Relaxed structures from a DFT study of Bi on Al's site in InAl7N8 (Cm)

They can include metastable forms and reference structures, such as a clean host or a free molecule. Learned potentials proposed many of the starting structures, and made any amorphous part.

A periodic cell (Al27BiIn4N32, charge +1, atomic moments summing to 0.7 μB), relaxed in r2SCAN:
64
Lattice="-5.0701 6.3149 5.4776 5.0701 6.3149 -5.4776 -5.1002 6.3149 -5.4806" pbc="T T T"
Al -0.038 11.031 -8.203
Al -2.634 9.515 -7.39
N -0.747 9.464 -7.444
Al -2.522 12.618 -7.291
N -0.619 12.596 -7.275
Al -2.629 15.792 -7.288
N -3.294 9.726 -5.611
In 0.072 9.518 -5.533
N 2.174 9.462 -5.486
In -5.096 12.629 -5.484
N -2.99 12.669 -5.473
Al -0.048 12.62 -5.428
Al -5.123 15.769 -5.428
N -3.184 15.758 -5.446
N -0.384 7.764 -4.481
Bi -2.568 7.92 -4.505
Al 2.554 7.886 -4.519
N -5.698 8.006 -4.462
N -5.774 10.958 -4.453
Al -2.56 11.126 -4.529
N -0.69 11.134 -4.473
Al -2.551 14.212 -4.523
N -5.773 14.308 -4.465
N -5.753 17.237 -4.459
N -3.193 4.718 -2.71
Al -0.032 4.766 -2.742
N 1.877 4.79 -2.746
Al -5.193 7.9 -2.66
Al 0.058 7.869 -2.671
N 1.952 7.872 -2.701
Al -5.104 11.022 -2.727
N -3.187 11.011 -2.719
Al -0.029 11.05 -2.734
Al -5.113 14.218 -2.731
N -3.202 14.22 -2.722
N -3.297 7.902 -2.401
N -0.739 6.326 -1.969
N -0.727 12.622 -2.004
Al -2.503 3.141 -1.853
N -0.602 3.159 -1.859
N -5.828 9.491 -1.946
Al -7.581 12.589 -1.905
Al -2.603 12.628 -1.859
N -0.584 9.457 -1.811
N -5.66 12.622 -1.82
Al -2.614 6.259 -1.734
Al -2.496 9.508 -1.738
N -8.124 12.421 -0.118
Al -0.121 3.201 -0.004
In -5.072 9.467 -0.002
Al -5.013 12.571 -0.008
N -3.084 12.615 0.001
In -0.071 12.597 -0.039
N -3.172 6.281 0.082
N -2.968 9.483 0.064
Al -2.535 4.718 0.973
N -5.744 7.78 1.006
Al -2.544 7.883 0.966
Al -7.621 10.973 0.961
Al -2.52 11.055 0.965
N -5.752 11.176 0.994
N -3.196 4.72 2.747
Al -5.09 7.874 2.742
N -3.176 7.872 2.779

A periodic cell (Al27BiIn4N32, charge +2), relaxed in r2SCAN:
64
Lattice="-5.0701 6.3149 5.4776 5.0701 6.3149 -5.4776 -5.1002 6.3149 -5.4806" pbc="T T T"
Al -0.02 10.957 -8.218
N -0.755 9.455 -7.444
Al -2.635 9.461 -7.322
Al -2.616 12.585 -7.275
Al -2.737 15.82 -7.27
N -0.67 12.478 -7.197
N -2.968 6.323 -5.477
Al -0.033 6.315 -5.45
N -3.171 9.464 -5.454
In -0.004 9.492 -5.507
N 2.1 9.483 -5.484
In -5.101 12.641 -5.449
N -2.997 12.624 -5.449
Al -0.014 12.604 -5.356
Al -5.121 15.784 -5.412
N -3.186 15.795 -5.422
N -5.839 8.001 -4.67
Al -2.467 7.898 -4.6
Al 2.43 7.884 -4.569
N -0.614 7.795 -4.466
N -5.747 10.915 -4.455
Al -2.56 11.046 -4.518
N -0.69 11.142 -4.455
Al -2.561 14.207 -4.518
N -5.769 14.326 -4.452
N -5.757 17.277 -4.463
N -3.193 4.73 -2.707
N 1.882 4.738 -2.722
Al -0.02 4.761 -2.73
Bi -5.116 7.921 -2.726
N -2.986 7.903 -2.715
Al 0.003 7.879 -2.716
N 1.947 7.874 -2.709
N -3.194 11.016 -2.706
Al -5.09 11.122 -2.73
Al -0.019 11.072 -2.734
Al -5.105 14.228 -2.72
N -3.196 14.228 -2.714
N -0.743 12.629 -2
N -0.674 6.321 -1.944
N -5.894 9.647 -1.854
Al -2.509 3.15 -1.836
N -0.593 3.168 -1.848
Al -2.53 6.25 -1.784
Al -2.426 9.534 -1.789
N -0.529 9.477 -1.799
Al -7.588 12.642 -1.842
Al -2.62 12.635 -1.835
N -5.673 12.654 -1.812
In 0.037 12.571 -0.09
Al -0.004 3.212 -0.044
N -3.148 6.311 0.029
N -2.953 9.472 0.005
N -3.167 12.609 0.012
In -5.053 9.512 0.087
Al -2.53 4.722 0.964
N -5.748 7.786 0.994
Al -2.536 7.895 0.965
Al -7.625 11.06 0.961
Al -2.533 11.058 0.959
N -5.76 11.198 1.025
Al -5.1 7.879 2.744
N -3.186 4.772 2.76
N -3.192 7.874 2.76

A periodic cell (Al27BiIn4N32), relaxed in r2SCAN:
64
Lattice="-5.0701 6.3149 5.4776 5.0701 6.3149 -5.4776 -5.1002 6.3149 -5.4806" pbc="T T T"
Al -0.037 10.954 -8.185
N -0.741 9.407 -7.457
Al -2.615 9.456 -7.327
Al -2.58 12.549 -7.258
Al -2.72 15.846 -7.268
N -0.741 12.279 -7.105
N -2.952 6.33 -5.481
Al -0.014 6.312 -5.467
N -3.155 9.462 -5.464
In -0.011 9.517 -5.52
N 2.086 9.5 -5.492
In -5.098 12.639 -5.451
N -3.012 12.625 -5.426
Al -0.045 12.564 -5.385
Al -5.11 15.793 -5.406
N -3.189 15.796 -5.407
Al -2.418 7.899 -4.569
Al 2.461 7.895 -4.571
N -0.551 7.795 -4.5
N -5.744 10.926 -4.463
Al -2.557 11.041 -4.51
Al -2.548 14.208 -4.525
N -5.767 14.326 -4.462
N -5.746 17.275 -4.455
N -0.694 11.122 -4.406
N -3.182 4.738 -2.714
Al -0.001 4.75 -2.74
N 1.883 4.717 -2.737
Bi -5.093 7.914 -2.664
N -2.771 7.928 -2.737
Al -0.008 7.878 -2.72
N 1.954 7.869 -2.698
N -3.191 11.02 -2.698
Al -5.104 11.122 -2.717
Al -0.008 11.081 -2.712
Al -5.085 14.219 -2.734
N -3.174 14.229 -2.716
N -0.725 12.632 -1.98
N -0.584 3.172 -1.865
N -0.627 6.293 -1.937
Al -2.497 3.164 -1.835
Al -2.498 6.293 -1.822
Al -2.389 9.507 -1.81
N -0.483 9.496 -1.777
N -5.963 9.794 -1.808
Al -7.574 12.638 -1.845
Al -2.601 12.631 -1.83
N -5.659 12.683 -1.826
Al -0.009 3.193 -0.041
N -3.145 6.316 0.01
In -5.061 9.509 0.042
N -2.948 9.476 -0.006
N -3.156 12.606 0.009
N -0.756 1.708 0.757
Al -2.539 7.895 0.948
Al -2.529 4.732 0.953
N -5.735 7.777 0.986
Al -7.606 11.065 0.956
Al -2.523 11.056 0.953
N -5.74 11.198 1.026
N -3.197 4.793 2.74
Al -5.094 7.876 2.739
N -3.187 7.872 2.75
In -5.031 6.293 5.428

A periodic cell (Al27BiIn4N32, charge -2), relaxed in r2SCAN:
64
Lattice="-5.0701 6.3149 5.4776 5.0701 6.3149 -5.4776 -5.1002 6.3149 -5.4806" pbc="T T T"
Al -0.043 11.025 -8.21
N -0.749 9.441 -7.479
Al -2.62 9.471 -7.327
Al -2.633 12.589 -7.26
Al -2.774 15.843 -7.295
N -0.822 12.232 -7.039
N 1.889 6.301 -5.457
N -3.173 9.465 -5.451
N 2.011 9.545 -5.497
In -0.069 9.572 -5.528
In -5.109 12.673 -5.458
In -5.063 6.407 -5.363
N -3.037 12.642 -5.406
Al -0.077 12.61 -5.378
Al -5.126 15.828 -5.398
N -3.216 15.79 -5.396
N -0.542 7.798 -4.569
Al -2.419 7.874 -4.571
Al 2.386 7.935 -4.536
N -5.767 10.984 -4.484
Al -2.583 11.056 -4.492
Al -2.561 14.222 -4.505
N -5.782 14.348 -4.463
N -5.786 17.279 -4.463
N -0.729 11.16 -4.371
Al 0.001 4.712 -2.774
N -3.16 4.718 -2.716
N 1.873 4.721 -2.73
N -2.467 7.941 -2.71
Al -0.178 7.889 -2.729
N 1.827 7.875 -2.687
N -3.209 11.032 -2.682
Al -5.146 11.105 -2.726
Al -0.035 11.129 -2.673
Al -5.098 14.24 -2.733
N -3.188 14.232 -2.698
Bi -4.854 7.663 -2.65
N -0.594 3.174 -1.851
N -0.601 6.229 -1.938
N -6.083 9.854 -1.874
Al -7.576 12.62 -1.857
N -5.662 12.703 -1.854
N -0.722 12.66 -1.891
Al -2.508 3.161 -1.813
Al -2.454 6.267 -1.821
Al -2.393 9.526 -1.777
Al -2.601 12.643 -1.795
N -0.479 9.556 -1.747
In -5.087 9.41 -0.135
Al -0.055 3.216 -0.011
N -3.153 6.331 0.005
N -2.953 9.496 0.017
N -7.989 12.623 -0.031
Al -5.101 12.603 -0.014
N -0.888 1.833 0.785
Al -2.556 7.917 0.949
Al -7.587 11.047 0.934
Al -2.553 4.747 0.955
N -5.764 7.79 1.043
N -5.717 11.138 0.983
Al -2.55 11.067 0.958
N -3.252 4.826 2.712
Al -5.105 7.882 2.776
N -3.192 7.881 2.757

A periodic cell (Al27BiIn4N32, charge -4), relaxed in r2SCAN:
64
Lattice="-5.0701 6.3149 5.4776 5.0701 6.3149 -5.4776 -5.1002 6.3149 -5.4806" pbc="T T T"
Al -0.022 10.887 -8.196
N -0.747 9.275 -7.54
Al -2.582 9.484 -7.344
Al -2.489 12.595 -7.286
Al -2.737 15.795 -7.326
N -0.76 11.702 -6.744
In -0.084 9.65 -5.578
N -2.956 6.321 -5.481
N 1.905 6.294 -5.46
N -3.151 9.504 -5.487
N 2.012 9.557 -5.504
N -3.013 12.652 -5.424
Al -5.102 15.787 -5.403
N -3.182 15.775 -5.408
In -5.09 6.402 -5.281
Al -0.037 12.543 -5.288
N -0.574 7.816 -4.661
Al -2.431 7.924 -4.595
Al 2.411 7.948 -4.516
N -5.735 10.999 -4.51
Al -2.54 11.072 -4.497
Al -2.533 14.206 -4.508
N -5.752 14.291 -4.5
N -5.778 17.213 -4.458
N -0.717 11.122 -4.215
Al -0.006 4.744 -2.8
Al -0.303 7.926 -2.787
N -2.455 8.021 -2.774
Al -5.118 11.08 -2.753
Al -5.067 14.143 -2.773
N -3.154 4.678 -2.748
N 1.878 4.732 -2.747
N 1.66 7.942 -2.74
N -3.204 11.063 -2.685
N -3.161 14.213 -2.698
Al -0.001 11.11 -2.577
Bi -5.264 7.413 -2.43
N -0.712 6.233 -1.999
N -0.57 3.2 -1.874
Al -2.619 6.36 -1.882
N -6.028 9.829 -1.908
N -5.661 12.651 -1.864
Al -2.481 3.166 -1.81
Al -2.414 9.539 -1.799
Al -7.573 12.625 -1.836
Al -2.563 12.639 -1.789
N -0.688 12.66 -1.836
N -0.518 9.569 -1.693
In 0.012 6.339 -0.095
In -5.097 9.355 -0.14
Al -0.014 3.23 -0.029
N -2.972 9.473 0.013
Al -5.086 12.613 -0.033
N -3.127 6.318 0.052
N -0.862 1.865 0.692
Al -7.575 11.044 0.928
N -5.707 11.133 0.945
Al -2.524 4.742 0.96
Al -2.534 7.898 0.952
Al -2.542 11.053 0.954
N -5.748 7.762 1.101
N -3.214 4.819 2.746
Al -5.088 7.88 2.818
N -3.183 7.877 2.764

A periodic cell (Al27BiIn4N32, charge -3, atomic moments summing to 0.7 μB), relaxed in r2SCAN:
64
Lattice="-5.0701 6.3149 5.4776 5.0701 6.3149 -5.4776 -5.1002 6.3149 -5.4806" pbc="T T T"
Al -0.036 11.067 -8.195
N -0.74 9.453 -7.495
Al -2.612 9.476 -7.336
Al -2.631 12.61 -7.268
Al -2.832 15.841 -7.279
N -0.839 12.278 -7.068
N -3.159 9.472 -5.472
N 1.986 9.545 -5.502
In -0.09 9.569 -5.533
In -5.05 6.402 -5.376
In -5.117 12.645 -5.441
N -3.046 12.643 -5.402
Al -0.076 12.617 -5.422
Al -5.131 15.835 -5.376
N -3.238 15.772 -5.367
N -0.542 7.784 -4.594
Al -2.438 7.868 -4.559
Al 2.325 7.915 -4.538
N -5.777 10.946 -4.47
Al -2.583 11.058 -4.5
Al -2.56 14.216 -4.502
N -5.782 14.341 -4.463
N -0.732 11.17 -4.389
N -5.78 17.298 -4.45
Al 0.002 4.702 -2.756
Bi -4.664 7.837 -2.764
N -3.153 4.707 -2.72
N 1.872 4.722 -2.732
Al -0.245 7.879 -2.719
N 1.781 7.877 -2.684
N -2.29 7.96 -2.682
N -3.188 11.049 -2.679
Al -5.141 11.051 -2.713
Al -0.041 11.141 -2.688
Al -5.089 14.244 -2.736
N -3.181 14.233 -2.694
N -0.609 6.194 -1.91
Al -7.552 12.585 -1.865
N -5.645 12.701 -1.878
N -0.721 12.664 -1.903
Al -2.502 3.159 -1.807
N -0.586 3.159 -1.839
Al -2.483 6.275 -1.823
Al -2.371 9.55 -1.767
N -6.18 9.961 -1.756
Al -2.599 12.651 -1.789
N -0.453 9.596 -1.723
In -5.078 9.399 -0.143
Al -0.06 3.161 0.026
N -3.149 6.327 0.018
N -2.939 9.497 0.03
N -7.973 12.6 -0.041
Al -5.12 12.58 -0.027
N -3.21 12.589 0.012
N -0.972 1.762 0.723
Al -7.573 11.025 0.929
Al -2.563 4.733 0.953
N -5.757 7.784 1.036
Al -2.551 7.908 0.953
N -5.71 11.126 1.004
Al -2.548 11.075 0.966
N -3.27 4.829 2.691
Al -5.098 7.879 2.773
N -3.184 7.873 2.759

A periodic cell (Al27BiIn4N32, charge -1, atomic moments summing to 0.7 μB), relaxed in r2SCAN:
64
Lattice="-5.0701 6.3149 5.4776 5.0701 6.3149 -5.4776 -5.1002 6.3149 -5.4806" pbc="T T T"
Al -0.043 10.968 -8.193
N -0.741 9.4 -7.469
Al -2.611 9.461 -7.331
Al -2.605 12.552 -7.256
Al -2.722 15.829 -7.293
N -0.797 12.201 -7.045
N -2.939 6.327 -5.486
N -3.153 9.47 -5.463
In -0.038 9.55 -5.525
N 2.048 9.525 -5.494
In -5.101 12.658 -5.466
In -5.066 6.361 -5.443
N -3.024 12.635 -5.414
Al -0.054 12.587 -5.38
Al -5.104 15.807 -5.406
N -3.182 15.794 -5.412
Al -2.409 7.896 -4.573
Al 2.437 7.915 -4.561
N -0.538 7.794 -4.535
N -5.747 10.959 -4.485
Al -2.557 11.053 -4.502
Al -2.548 14.213 -4.513
N -5.763 14.336 -4.464
N -5.753 17.274 -4.461
N -0.698 11.141 -4.376
Al 0.002 4.729 -2.77
N -3.174 4.735 -2.717
N 1.879 4.711 -2.743
N -2.639 7.94 -2.731
Al -0.059 7.881 -2.732
N 1.906 7.861 -2.697
N -3.188 11.027 -2.691
Al -5.111 11.1 -2.736
Al -0.005 11.098 -2.685
Al -5.085 14.211 -2.734
N -3.176 14.229 -2.705
Bi -4.968 7.758 -2.616
N -0.612 6.266 -1.953
N -0.586 3.178 -1.867
N -5.984 9.761 -1.894
N -0.711 12.639 -1.932
Al -2.5 3.165 -1.823
Al -2.472 6.288 -1.822
Al -2.38 9.516 -1.797
N -0.471 9.514 -1.766
Al -7.575 12.633 -1.845
Al -2.589 12.635 -1.814
N -5.659 12.67 -1.84
In -5.065 9.448 -0.053
Al -0.022 3.209 -0.035
N -3.138 6.321 0.011
N -2.937 9.485 0.003
Al -5.082 12.612 -0.004
N -3.16 12.607 0.012
N -0.82 1.784 0.747
Al -2.537 7.905 0.947
Al -7.594 11.06 0.946
Al -2.532 4.738 0.954
N -5.748 7.78 1.024
Al -2.527 11.057 0.952
N -5.725 11.159 0.988
N -3.204 4.801 2.737
Al -5.096 7.878 2.76
N -3.184 7.873 2.752

A periodic cell (Al27BiIn4N32, charge +1, atomic moments summing to 0.7 μB), relaxed in r2SCAN:
64
Lattice="-5.0701 6.3149 5.4776 5.0701 6.3149 -5.4776 -5.1002 6.3149 -5.4806" pbc="T T T"
Al -0.032 10.955 -8.203
N -0.756 9.432 -7.451
Al -2.633 9.458 -7.325
Al -2.607 12.57 -7.267
Al -2.737 15.83 -7.27
N -0.715 12.372 -7.145
N -2.963 6.325 -5.48
Al -0.026 6.312 -5.459
N -3.168 9.463 -5.46
In -0.014 9.507 -5.514
N 2.086 9.493 -5.487
In -5.107 12.642 -5.451
N -3.01 12.625 -5.437
Al -0.031 12.585 -5.367
Al -5.12 15.789 -5.408
N -3.192 15.794 -5.414
Al -2.45 7.898 -4.587
Al 2.439 7.891 -4.569
N -0.589 7.794 -4.483
N -5.752 10.92 -4.459
Al -2.567 11.044 -4.513
Al -2.558 14.208 -4.52
N -5.775 14.328 -4.455
N -5.756 17.276 -4.46
N -0.7 11.133 -4.43
N -3.193 4.734 -2.711
N 1.878 4.727 -2.73
Al -0.015 4.753 -2.738
Bi -5.11 7.914 -2.692
N -2.879 7.915 -2.727
Al -0.005 7.879 -2.719
N 1.941 7.87 -2.703
N -3.197 11.019 -2.701
Al -5.101 11.121 -2.726
Al -0.02 11.076 -2.722
Al -5.101 14.224 -2.726
N -3.191 14.23 -2.713
N -0.739 12.63 -1.989
N -0.595 3.171 -1.857
N -0.655 6.307 -1.945
Al -2.509 3.159 -1.835
Al -2.519 6.271 -1.802
Al -2.414 9.521 -1.8
N -0.511 9.485 -1.788
N -5.937 9.72 -1.836
Al -7.586 12.64 -1.843
Al -2.616 12.634 -1.832
N -5.671 12.668 -1.819
Al -0.011 3.203 -0.043
N -3.15 6.314 0.02
N -2.952 9.474 0
N -3.164 12.607 0.011
In -5.058 9.51 0.058
N -0.758 1.702 0.78
Al -2.535 4.727 0.96
N -5.746 7.782 0.991
Al -2.544 7.895 0.959
Al -7.621 11.062 0.958
Al -2.532 11.056 0.956
N -5.755 11.197 1.022
Al -5.104 7.878 2.742
N -3.197 4.782 2.752
N -3.196 7.872 2.757
In -5.036 6.276 5.409

A periodic cell (Al27BiIn4N32, charge -2), relaxed in r2SCAN:
64
Lattice="-5.0701 6.3149 5.4776 5.0701 6.3149 -5.4776 -5.1002 6.3149 -5.4806" pbc="T T T"
Al 0.095 10.948 -8.157
N -0.669 9.409 -7.413
Al -2.591 9.529 -7.275
Al -2.661 15.785 -7.329
Bi -2.248 12.322 -7.135
N -3.033 6.305 -5.46
N 2.133 9.527 -5.507
Al -0.035 6.31 -5.442
N 1.918 6.313 -5.444
In 5.034 6.304 -5.439
Al -5.131 9.454 -5.421
N -3.205 9.452 -5.428
In 0.029 9.463 -5.432
Al -5.132 15.782 -5.409
N -3.183 15.77 -5.448
N -3.168 12.656 -5.094
Al -2.574 7.889 -4.55
N -0.738 7.76 -4.525
Al 2.495 7.943 -4.506
Al -2.539 11.026 -4.496
N -5.776 7.99 -4.419
N -5.737 10.908 -4.432
N -0.63 11.153 -4.399
Al -2.558 14.236 -4.445
N -5.74 14.334 -4.422
N -5.776 17.25 -4.389
N 1.601 8.326 -2.981
N 1.65 4.441 -2.949
N -3.087 4.628 -2.775
Al -0.147 4.723 -2.764
Al -0.128 7.926 -2.756
N -3.115 7.985 -2.761
Al -5.028 7.917 -2.702
Al -5.09 11.009 -2.701
N -3.185 11.014 -2.66
Al 0.02 11.044 -2.661
Al -5.066 14.184 -2.701
N -3.167 14.224 -2.647
N -0.798 6.317 -1.985
N -5.812 9.441 -1.944
N -0.71 12.625 -1.931
Al -2.48 3.139 -1.811
N -0.603 3.123 -1.781
Al -2.801 6.313 -1.813
Al -2.501 9.476 -1.812
Al -7.579 12.649 -1.792
N -5.656 12.605 -1.808
Al -2.596 12.615 -1.817
N -4.906 6.299 -1.728
N -0.632 9.512 -1.738
In -0.109 6.313 -0.026
In -5.069 9.447 0.01
N -2.968 9.416 -0.012
Al -4.916 6.288 0.165
N -3.009 6.318 0.169
Al -7.629 11.039 0.908
Al -2.575 11.005 0.924
N -5.789 11.152 0.942
Al -2.498 4.708 1.029
N -5.724 7.756 1.045
Al -2.497 7.918 1.036
N -3.146 4.818 2.825
Al -5.055 7.878 2.8
N -3.147 7.876 2.827

A periodic cell (Al55BiIn8N64, charge +2), relaxed in r2SCAN:
128
Lattice="-10.1702 -6.3149 -0.003 10.1702 -6.3149 0.003 0.0301 -6.3149 10.9582" pbc="T T T"
Al -0.019 -9.468 0.031
N 1.923 -9.479 0.03
N -8.04 -6.315 0.009
Al -5.098 -6.314 0.033
N -3.149 -6.315 0.026
N 2.107 -6.315 0.005
Al 5.042 -6.315 0.032
N 7.011 -6.315 0.039
Al -0.018 -3.162 0.03
N 1.924 -3.151 0.03
Al 2.572 -11.052 0.945
Al -2.521 -11.019 0.863
Al -7.598 -7.893 0.942
Al -2.529 -7.884 0.949
Al 2.529 -7.895 0.943
Al 7.65 -7.926 0.865
Al -2.529 -4.746 0.949
Al 2.529 -4.735 0.943
N -0.66 -10.947 1.022
N -0.652 -8.01 1.022
N -5.727 -7.781 1.013
N 4.406 -7.784 1.001
N -5.728 -4.849 1.013
N 4.406 -4.846 1.001
N -0.651 -4.619 1.021
N -0.659 -1.683 1.022
Al 0.075 -10.966 2.72
N -3.25 -10.902 2.671
N 6.921 -8.044 2.672
Al 4.977 -7.917 2.74
Al 4.977 -4.713 2.74
Al 0.075 -1.665 2.72
N 1.945 -11.03 2.762
N -8.225 -7.915 2.758
Al -5.091 -7.865 2.754
N -3.174 -7.853 2.758
Al 0.007 -7.902 2.757
N 1.925 -7.914 2.77
Al -5.091 -4.764 2.754
N -3.174 -4.777 2.757
Al 0.007 -4.729 2.757
N 1.925 -4.716 2.77
N -0.701 -9.478 3.527
N -5.78 -6.315 3.529
N 4.418 -6.315 3.524
N -0.701 -3.153 3.527
Bi -2.496 -12.631 3.645
N -0.37 -12.63 3.678
Al 2.518 -12.63 3.658
Al 7.596 -9.57 3.676
Al -7.572 -9.469 3.667
N -5.659 -9.458 3.674
Al 2.599 -9.476 3.67
N 4.511 -9.487 3.677
Al -2.575 -9.376 3.673
Al -2.477 -6.315 3.659
N -0.557 -6.315 3.67
Al 2.485 -6.315 3.656
N 1.983 -12.629 5.519
In -10.138 -9.474 5.487
N -8.036 -9.464 5.489
Al -5.093 -9.462 5.522
N -3.131 -9.474 5.503
In 0.032 -9.47 5.49
N 2.135 -9.48 5.492
Al 5.077 -9.481 5.525
N 7.039 -9.47 5.505
In -5.052 -6.315 5.481
N -2.941 -6.315 5.484
Al 0.005 -6.314 5.523
N 1.966 -6.315 5.511
In 4.972 -6.314 5.534
Al 0.086 -12.63 5.607
N -3.053 -12.629 5.667
Al 7.658 -11.065 6.449
Al -2.512 -7.879 6.446
Al -2.518 -14.265 6.504
Al 2.587 -14.216 6.452
N -0.651 -14.091 6.493
N -0.651 -11.168 6.492
Al -7.622 -11.035 6.451
Al -2.518 -10.994 6.504
Al 2.588 -11.043 6.452
N -5.741 -10.909 6.511
N 4.458 -10.942 6.5
N -5.713 -8.002 6.498
N 4.43 -8.034 6.514
Al 2.549 -7.909 6.454
N -0.636 -7.78 6.497
N -0.636 -4.849 6.497
Al 0.011 -14.193 8.248
N 1.921 -14.19 8.244
Al 5.094 -14.224 8.245
Al 0.011 -11.067 8.248
N 1.921 -11.069 8.244
Al 10.178 -11.071 8.246
Al 5.095 -11.035 8.245
N 7.012 -11.032 8.249
N -3.159 -7.912 8.246
Al 0.009 -7.873 8.243
N -3.172 -14.232 8.264
N -8.252 -11.069 8.25
Al -5.089 -11.026 8.252
N -3.172 -11.028 8.263
N 1.919 -7.875 8.253
Al 5.082 -7.918 8.255
N -0.697 -12.63 8.998
N -5.785 -9.465 9.004
N 4.386 -9.479 9.007
N -0.697 -6.315 9.011
Al -2.474 -15.788 9.131
N -0.558 -15.788 9.145
Al 2.499 -15.786 9.136
Al -7.56 -12.63 9.132
N -5.639 -12.629 9.144
Al -2.583 -12.63 9.141
Al 2.606 -12.63 9.134
N 4.529 -12.629 9.147
Al 7.589 -12.63 9.126
Al -2.474 -9.471 9.13
N -0.558 -9.471 9.145
Al 2.499 -9.473 9.136
N -2.941 -15.766 10.949
In -10.109 -12.63 10.946
In -5.054 -9.476 10.947
N -2.941 -9.494 10.948
In 0.029 -12.63 10.953
In 5.116 -9.469 10.95

A periodic cell (Al55BiIn8N64), relaxed in r2SCAN:
128
Lattice="-10.1702 -6.3149 -0.003 10.1702 -6.3149 0.003 0.0301 -6.3149 10.9582" pbc="T T T"
Al -0.027 -9.477 0.039
N 1.918 -9.48 0.02
In -10.151 -6.315 0.006
N -8.039 -6.316 0.006
Al -5.087 -6.315 0.026
N -3.143 -6.315 0.018
Al 5.04 -6.315 0.037
N 7.007 -6.315 0.037
Al -0.027 -3.153 0.038
N 1.918 -3.151 0.02
Al -2.544 -10.998 0.899
Al 2.586 -11.045 0.938
Al -7.584 -7.901 0.935
Al 2.513 -7.894 0.941
Al 7.626 -7.946 0.902
Al 2.513 -4.737 0.941
N -0.661 -10.946 1.037
N -0.661 -8.012 1.022
Al -2.544 -7.886 0.955
N -5.714 -7.783 0.997
N 4.376 -7.783 0.984
N -5.714 -4.847 0.997
N 4.376 -4.848 0.984
Al -2.543 -4.744 0.955
N -0.661 -4.618 1.022
N -0.661 -1.684 1.037
N -3.329 -10.78 2.593
N 6.842 -8.164 2.597
Al 0.109 -10.993 2.742
N 1.985 -10.981 2.729
Al -10.061 -7.952 2.739
N -8.185 -7.964 2.725
Al 5.001 -7.933 2.721
Al 5.001 -4.698 2.721
Al 5.057 -11.084 2.762
Al -5.113 -7.862 2.759
Al -0.008 -7.909 2.762
N 1.909 -7.907 2.768
N -3.186 -7.825 2.762
N -3.187 -4.805 2.761
Al -0.007 -4.721 2.762
N 1.909 -4.723 2.768
N -0.709 -9.486 3.519
N -5.837 -6.315 3.519
N 4.405 -6.315 3.502
N -0.71 -3.144 3.519
Bi -2.416 -12.63 3.58
Al 7.559 -9.552 3.635
Al -2.611 -9.393 3.632
Al 2.492 -6.315 3.647
N -0.047 -12.63 3.707
Al 2.398 -12.63 3.66
Al -7.567 -9.479 3.664
N -5.676 -9.455 3.686
Al 2.603 -9.466 3.667
N 4.494 -9.489 3.688
Al -2.493 -6.315 3.662
N -0.569 -6.315 3.672
In 0.016 -15.783 5.48
N -8.045 -9.465 5.492
Al -5.085 -9.474 5.516
N -3.127 -9.476 5.499
In 0.016 -9.477 5.48
N 2.126 -9.479 5.495
Al 5.086 -9.469 5.519
N 7.043 -9.468 5.503
In -5.087 -6.314 5.459
N -2.961 -6.315 5.489
Al -0.003 -6.314 5.518
N 1.954 -6.315 5.506
In 5.033 -6.314 5.496
Al 0.135 -12.63 5.587
N 2.045 -12.629 5.582
N -3.049 -12.629 5.714
Al 7.647 -11.06 6.439
Al -7.616 -11.04 6.44
Al -2.524 -7.884 6.436
Al 2.554 -7.903 6.443
Al -2.515 -14.232 6.489
Al 2.604 -14.222 6.46
N -0.632 -14.086 6.496
N -0.632 -11.173 6.496
Al -2.515 -11.027 6.489
Al 2.604 -11.036 6.461
N -5.743 -10.923 6.502
N 4.474 -10.93 6.505
N -5.696 -8.014 6.501
N 4.427 -8.02 6.505
N -0.642 -7.779 6.496
N -0.642 -4.85 6.497
Al 0.019 -14.193 8.243
N -8.248 -11.072 8.245
Al 0.019 -11.066 8.243
Al -5.078 -11.028 8.238
Al 5.103 -11.032 8.245
N 7.018 -11.035 8.249
Al -5.068 -7.912 8.242
N -3.153 -7.909 8.246
Al 0.01 -7.872 8.239
N 1.922 -7.873 8.248
Al 5.092 -7.916 8.241
Al 0.01 -4.757 8.24
N -3.164 -14.239 8.265
N 1.93 -14.196 8.252
N 1.93 -11.064 8.252
N -3.164 -11.02 8.266
N -0.693 -12.63 8.995
N -5.779 -9.471 9.004
N 4.391 -9.473 9.007
N -0.69 -6.315 9.014
Al -2.466 -15.785 9.121
N -0.549 -15.79 9.142
Al 2.504 -15.789 9.137
Al -7.555 -12.63 9.131
N -5.634 -12.629 9.137
Al -2.581 -12.63 9.13
Al 2.607 -12.629 9.136
N 4.529 -12.629 9.143
Al 7.591 -12.63 9.138
Al -2.466 -9.474 9.12
N -0.549 -9.469 9.142
Al 2.504 -9.47 9.137
N -2.925 -15.756 10.922
N -2.926 -9.504 10.922
In 0.011 -12.63 10.956
N 2.116 -12.631 10.957
In -5.034 -9.464 10.952
In 5.137 -9.482 10.956
